Relaxed crystal structures

AgNbO(SeO3)2 (Cmcm), relaxed in HSE06+D3:
{"group": "Cmcm", "cell": {"a": 10.647, "b": 7.829, "c": 7.242}, "sites": [["Ag", "4a", 0, 0, 0], ["Nb", "4b", 0, 0.5, 0], ["Se", "8g", 0.2126, 0.2414, 0.25], ["O", "4c", 0, 0.5813, 0.25], ["O", "8g", 0.1494, 0.0487, 0.25], ["O", "16h", 0.1315, 0.3316, 0.0669]]}

KNb3O6(SeO3)2 (R-3m), relaxed in HSE06+D3:
{"group": "R-3m", "cell": {"a": 7.287, "c": 16.896}, "sites": [["K", "3a", 0, 0, 0], ["Nb", "9d", 0.5, 0, 0.5], ["Se", "6c", 0, 0, 0.328], ["O", "18h", 0.2138, -0.2138, -0.0506], ["O", "18h", 0.1225, -0.1225, 0.1423]]}

Nb2WO6(SeO3)2 (C2), relaxed in HSE06+D3:
{"group": "C2", "cell": {"a": 12.686, "b": 7.307, "c": 6.662, "beta": 129.49}, "sites": [["W", "2a", 0, 0.025, 0], ["Nb", "4c", 0.2698, 0.2328, 0.0039], ["Se", "4c", 0.3364, -0.0047, 0.5165], ["O", "4c", 0.1652, -0.0039, 0.3622], ["O", "4c", 0.3479, 0.1744, 0.3727], ["O", "4c", 0.3464, -0.185, 0.3721], ["O", "4c", 0.2697, -0.0083, -0.0655], ["O", "4c", 0.0807, 0.1794, -0.0685], ["O", "4c", 0.0745, -0.1861, -0.0726]]}

Nb2WO6(SeO4)2 (C2), relaxed in HSE06+D3:
{"group": "C2", "cell": {"a": 12.689, "b": 7.289, "c": 7.268, "beta": 126.35}, "sites": [["W", "2a", 0, 0.025, 0], ["Nb", "4c", 0.2735, 0.2267, 0.007], ["Se", "4c", 0.3129, -0.0112, 0.4401], ["O", "4c", 0.1526, -0.0023, 0.3264], ["O", "4c", 0.3426, 0.1697, 0.3386], ["O", "4c", 0.3321, -0.1978, 0.3325], ["O", "4c", 0.2697, -0.0155, -0.0526], ["O", "4c", 0.0875, 0.1745, -0.0533], ["O", "4c", 0.0765, -0.1863, -0.0631], ["O", "4c", 0.3986, -0.0135, 0.7082]]}

Nb2MoO6(SeO4)2 (C2), relaxed in HSE06+D3:
{"group": "C2", "cell": {"a": 12.859, "b": 7.222, "c": 7.298, "beta": 126.72}, "sites": [["Mo", "2a", 0, 0.036, 0], ["Nb", "4c", 0.2808, 0.2392, 0.0187], ["Se", "4c", 0.311, -0.0117, 0.439], ["O", "4c", 0.153, -0.0004, 0.326], ["O", "4c", 0.3428, 0.1722, 0.3429], ["O", "4c", 0.3276, -0.1982, 0.3261], ["O", "4c", 0.2671, -0.0117, -0.0512], ["O", "4c", 0.0865, 0.1802, -0.0487], ["O", "4c", 0.072, -0.1846, -0.0723], ["O", "4c", 0.3974, -0.0185, 0.7074]]}

Nb2WO6(SeO3)2 (R-3), no spin, relaxed in HSE06+D3:
{"group": "R-3", "cell": {"a": 5.46, "c": 28.044}, "sites": [["W", "3a", 0, 0, 0], ["Nb", "6c", 0, 0, 0.2565], ["Se", "6c", 0, 0, 0.4234], ["O", "18f", 0.3286, 0.1895, 0.0385], ["O", "18f", 0.5147, 0.53, 0.1175]]}

Nb2MoO6(SeO3)2 (C2), relaxed in HSE06+D3:
{"group": "C2", "cell": {"a": 9.446, "b": 5.562, "c": 9.378, "beta": 99.25}, "sites": [["Mo", "2a", 0, 0.04, 0], ["Nb", "4c", -0.2872, 0.038, 0.2354], ["Se", "4c", 0.3819, 0.0289, 0.2733], ["O", "4c", -0.1348, -0.0174, 0.1214], ["O", "4c", 0.1045, 0.242, 0.1149], ["O", "4c", 0.1126, -0.2566, 0.1131], ["O", "4c", 0.5558, 0.0105, 0.3541], ["O", "4c", 0.3133, 0.2481, 0.3615], ["O", "4c", 0.3219, -0.2216, 0.3545]]}

Nb2MoO6(SeO3)(SeO4) (C2), relaxed in HSE06+D3:
{"group": "C2", "cell": {"a": 12.873, "b": 7.253, "c": 13.888, "beta": 128.99}, "sites": [["Mo", "4c", -0.0119, 0.036, 0.2328], ["Nb", "4c", 0.2684, 0.2432, 0.2418], ["Nb", "4c", -0.2856, 0.2412, 0.2295], ["Se", "4c", 0.3134, -0.0042, 0.4726], ["Se", "4c", -0.3391, -0.0043, -0.0103], ["O", "4c", 0.1523, 0.0005, 0.4106], ["O", "4c", 0.3393, 0.1792, 0.4188], ["O", "4c", 0.332, -0.1895, 0.4147], ["O", "4c", 0.4069, -0.0083, 0.6181], ["O", "4c", 0.2591, -0.0066, 0.2077], ["O", "4c", 0.072, 0.1816, 0.2049], ["O", "4c", 0.0639, -0.1854, 0.1987], ["O", "4c", -0.2749, -0.007, 0.2657], ["O", "4c", -0.0912, 0.1822, 0.2648], ["O", "4c", -0.0815, -0.1826, 0.2723], ["O", "4c", -0.1713, -0.0016, 0.0624], ["O", "4c", -0.3526, 0.1761, 0.0575], ["O", "4c", -0.3471, -0.1862, 0.0604]]}

Nb6Mo3O18(SeO3)4(SeO4)2 (C2), relaxed in HSE06+D3:
{"group": "C2", "cell": {"a": 12.858, "b": 7.258, "c": 15.95, "beta": 90.73}, "sites": [["Mo", "2a", 0, 0.036, 0], ["Mo", "4c", -0.3335, 0.0389, 0.319], ["Nb", "4c", 0.2718, 0.2429, 0.0026], ["Nb", "4c", -0.0591, 0.2448, 0.3251], ["Nb", "4c", 0.3949, 0.2429, 0.3165], ["Se", "4c", 0.1651, 0, 0.1659], ["Se", "4c", -0.1683, -0.0021, 0.4813], ["Se", "4c", -0.4984, -0.0022, 0.1546], ["O", "4c", 0.0466, -0.0023, 0.116], ["O", "4c", 0.2227, 0.1806, 0.1195], ["O", "4c", 0.2234, -0.1809, 0.1196], ["O", "4c", 0.2891, -0.0043, -0.0207], ["O", "4c", 0.1009, 0.1838, -0.0221], ["O", "4c", 0.0977, -0.1848, -0.0244], ["O", "4c", -0.288, 0.0034, 0.4393], ["O", "4c", -0.1062, 0.1811, 0.4448], ["O", "4c", -0.1112, -0.1873, 0.4419], ["O", "4c", -0.1718, -0.0062, 0.5798], ["O", "4c", -0.0458, -0.0043, 0.3016], ["O", "4c", -0.2308, 0.1843, 0.3001], ["O", "4c", -0.2351, -0.1823, 0.2956], ["O", "4c", 0.3815, -0.0047, 0.341], ["O", "4c", -0.4345, 0.1848, 0.3406], ["O", "4c", -0.4295, -0.1795, 0.3457], ["O", "4c", -0.3789, 0.0025, 0.2035], ["O", "4c", 0.442, 0.1779, 0.1999], ["O", "4c", 0.4472, -0.1848, 0.2022]]}

Nb2TeSe2O12 (C2), relaxed in HSE06+D3:
{"group": "C2", "cell": {"a": 12.362, "b": 7.382, "c": 6.615, "beta": 128.22}, "sites": [["Te", "2a", 0, 0, 0], ["Nb", "4c", 0.2526, 0.2242, -0.0107], ["Se", "4c", 0.3346, -0.0015, 0.5125], ["O", "4c", 0.1611, -0.002, 0.3671], ["O", "4c", 0.3476, 0.1742, 0.367], ["O", "4c", 0.348, -0.1804, 0.3717], ["O", "4c", 0.2726, -0.0053, -0.0675], ["O", "4c", 0.0776, 0.1808, -0.0732], ["O", "4c", 0.0775, -0.185, -0.0695]]}

Nb2TeSe2O13 (C2), relaxed in HSE06+D3:
{"group": "C2", "cell": {"a": 12.358, "b": 7.397, "c": 13.771, "beta": 126.99}, "sites": [["Te", "4c", -0.0096, 0, 0.2335], ["Nb", "4c", 0.2438, 0.2233, 0.2266], ["Nb", "4c", -0.2624, 0.2208, 0.238], ["Se", "4c", 0.3135, -0.0025, 0.4683], ["Se", "4c", -0.3365, -0.0026, -0.0093], ["O", "4c", 0.1474, -0.0016, 0.4102], ["O", "4c", 0.3371, 0.175, 0.4102], ["O", "4c", 0.3365, -0.1862, 0.4142], ["O", "4c", 0.4027, 0.0009, 0.6108], ["O", "4c", 0.2636, -0.0065, 0.202], ["O", "4c", 0.0717, 0.1788, 0.2012], ["O", "4c", 0.0714, -0.1836, 0.2032], ["O", "4c", -0.2822, -0.0074, 0.2632], ["O", "4c", -0.0889, 0.1786, 0.2679], ["O", "4c", -0.0888, -0.1836, 0.2657], ["O", "4c", -0.165, -0.0025, 0.0599], ["O", "4c", -0.3521, 0.172, 0.0599], ["O", "4c", -0.352, -0.1825, 0.0568]]}

Nb2TeSe2O12 (P-1), no spin, relaxed in HSE06+D3:
{"group": "P-1", "cell": {"a": 5.429, "b": 5.426, "c": 9.345, "alpha": 93.94, "beta": 80.09, "gamma": 119.99}, "sites": [["Te", "1a", 0, 0, 0], ["Nb", "2i", 0.5936, 0.3242, 0.232], ["Se", "2i", 0.2489, 0.6583, 0.2738], ["O", "2i", 0.2887, 0.1978, 0.1183], ["O", "2i", -0.243, 0.1164, 0.1174], ["O", "2i", -0.161, -0.3342, 0.1158], ["O", "2i", 0.4146, 0.5266, 0.3567], ["O", "2i", 0.3484, -0.027, 0.359], ["O", "2i", -0.0976, 0.4607, 0.3559]]}

Nb2TeSe2O13 (C2), relaxed in HSE06+D3:
{"group": "C2", "cell": {"a": 12.356, "b": 7.394, "c": 22.636, "beta": 100.84}, "sites": [["Te", "4c", -0.1256, 0, 0.1166], ["Te", "4c", -0.3759, 0.0031, 0.3663], ["Nb", "4c", 0.1305, 0.2237, 0.1131], ["Nb", "4c", -0.3809, 0.2216, 0.1192], ["Nb", "4c", -0.1187, 0.2237, 0.3634], ["Nb", "4c", 0.3678, 0.2215, 0.3698], ["Se", "4c", 0.0802, -0.0012, 0.233], ["Se", "4c", -0.3315, -0.0013, -0.0035], ["Se", "4c", -0.1713, -0.0003, 0.4829], ["Se", "4c", 0.4177, -0.0007, 0.2468], ["O", "4c", -0.057, -0.0019, 0.2032], ["O", "4c", 0.1307, 0.176, 0.2025], ["O", "4c", 0.1292, -0.1837, 0.2043], ["O", "4c", 0.0994, 0.0018, 0.3031], ["O", "4c", 0.1638, -0.0059, 0.1009], ["O", "4c", -0.0291, 0.1795, 0.0997], ["O", "4c", -0.03, -0.184, 0.1007], ["O", "4c", -0.415, -0.0067, 0.1319], ["O", "4c", -0.2217, 0.18, 0.1336], ["O", "4c", -0.2204, -0.1846, 0.1327], ["O", "4c", -0.1945, -0.0021, 0.0307], ["O", "4c", -0.3816, 0.1729, 0.0308], ["O", "4c", -0.3801, -0.1812, 0.0291], ["O", "4c", -0.3083, 0.0018, 0.4539], ["O", "4c", -0.1177, 0.1764, 0.4541], ["O", "4c", -0.1219, -0.1857, 0.4565], ["O", "4c", -0.1536, 0.0035, 0.5534], ["O", "4c", -0.0895, -0.0064, 0.3521], ["O", "4c", -0.2781, 0.18, 0.3501], ["O", "4c", -0.2796, -0.1798, 0.3513], ["O", "4c", 0.3373, -0.0072, 0.382], ["O", "4c", -0.4737, 0.1802, 0.3826], ["O", "4c", -0.4715, -0.1803, 0.3817], ["O", "4c", -0.4446, 0.0013, 0.2794], ["O", "4c", 0.3649, 0.1734, 0.2796], ["O", "4c", 0.3693, -0.1843, 0.2773]]}

Nb6Mo3O18(SeO3)4(SeO4)2 (C2), relaxed in HSE06+D3:
{"group": "C2", "cell": {"a": 12.685, "b": 7.34, "c": 15.943, "beta": 89.54}, "sites": [["Mo", "2a", 0, 0.036, 0], ["Mo", "4c", -0.1035, -0.2677, 0.3186], ["Nb", "4c", 0.2708, 0.2414, 0.0027], ["Nb", "4c", -0.3423, 0.0411, 0.3237], ["Nb", "4c", -0.0691, 0.2252, 0.3171], ["Se", "4c", 0.1623, 0.0001, 0.1661], ["Se", "4c", -0.1681, -0.0015, 0.481], ["Se", "4c", -0.0007, -0.4934, 0.1539], ["O", "4c", 0.0433, -0.0002, 0.1163], ["O", "4c", 0.2204, 0.1822, 0.1207], ["O", "4c", 0.222, -0.1769, 0.1184], ["O", "4c", 0.2913, -0.0002, -0.0203], ["O", "4c", 0.1024, 0.1844, -0.0215], ["O", "4c", 0.0983, -0.1802, -0.0251], ["O", "4c", -0.1098, -0.1853, 0.4395], ["O", "4c", -0.2902, 0.0004, 0.4442], ["O", "4c", -0.1049, 0.177, 0.4415], ["O", "4c", -0.1661, -0.0056, 0.5796], ["O", "4c", -0.2283, 0.1868, 0.301], ["O", "4c", -0.2284, -0.1839, 0.3002], ["O", "4c", -0.0441, -0.0103, 0.2954], ["O", "4c", 0.0599, 0.3224, 0.3402], ["O", "4c", -0.1264, -0.4934, 0.3404], ["O", "4c", 0.0512, -0.305, 0.3447], ["O", "4c", -0.0643, -0.3157, 0.2027], ["O", "4c", -0.0615, 0.3271, 0.1991], ["O", "4c", 0.1166, -0.4864, 0.202]]}

Nb6Mo3O18(SeO3)4(SeO4)2 (Cm), relaxed in HSE06+D3:
{"group": "Cm", "cell": {"a": 12.932, "b": 7.257, "c": 15.776, "beta": 91.13}, "sites": [["Mo", "2a", 0.021, 0, -0.004], ["Mo", "2a", -0.31, 0, 0.3165], ["Mo", "2a", 0.3186, 0, -0.3021], ["Nb", "4b", 0.2708, 0.2574, 0.0112], ["Nb", "4b", -0.0586, 0.2583, 0.3337], ["Nb", "4b", 0.067, 0.258, -0.32], ["Se", "2a", 0.1654, 0, 0.1729], ["Se", "2a", -0.1683, 0, -0.1627], ["Se", "2a", -0.1645, 0, 0.4898], ["Se", "2a", 0.1733, 0, -0.4758], ["Se", "2a", -0.4984, 0, 0.1596], ["Se", "2a", 0.5077, 0, -0.1457], ["O", "2a", 0.0493, 0, 0.1196], ["O", "2a", -0.0484, 0, -0.114], ["O", "4b", 0.225, 0.1806, 0.1276], ["O", "4b", -0.2233, 0.1808, -0.1143], ["O", "2a", 0.286, 0, -0.0142], ["O", "2a", -0.2853, 0, 0.0283], ["O", "4b", 0.1035, 0.1817, -0.0203], ["O", "4b", -0.0963, 0.1845, 0.0288], ["O", "2a", -0.2817, 0, 0.4439], ["O", "2a", 0.2903, 0, -0.4296], ["O", "4b", -0.1031, 0.1838, 0.4533], ["O", "4b", 0.1117, 0.1837, -0.4394], ["O", "2a", -0.1704, 0, 0.5892], ["O", "2a", 0.1793, 0, -0.5752], ["O", "2a", -0.0459, 0, 0.3092], ["O", "2a", 0.0545, 0, -0.2954], ["O", "4b", -0.2267, 0.1808, 0.3027], ["O", "4b", 0.2351, 0.1808, -0.2886], ["O", "2a", 0.3869, 0, 0.3509], ["O", "2a", -0.3783, 0, -0.3366], ["O", "4b", -0.4267, 0.1805, 0.3503], ["O", "4b", 0.4351, 0.1804, -0.3362], ["O", "2a", -0.3775, 0, 0.2067], ["O", "2a", 0.3863, 0, -0.1923], ["O", "4b", 0.4472, 0.1809, 0.2082], ["O", "4b", -0.4387, 0.1814, -0.1943]]}
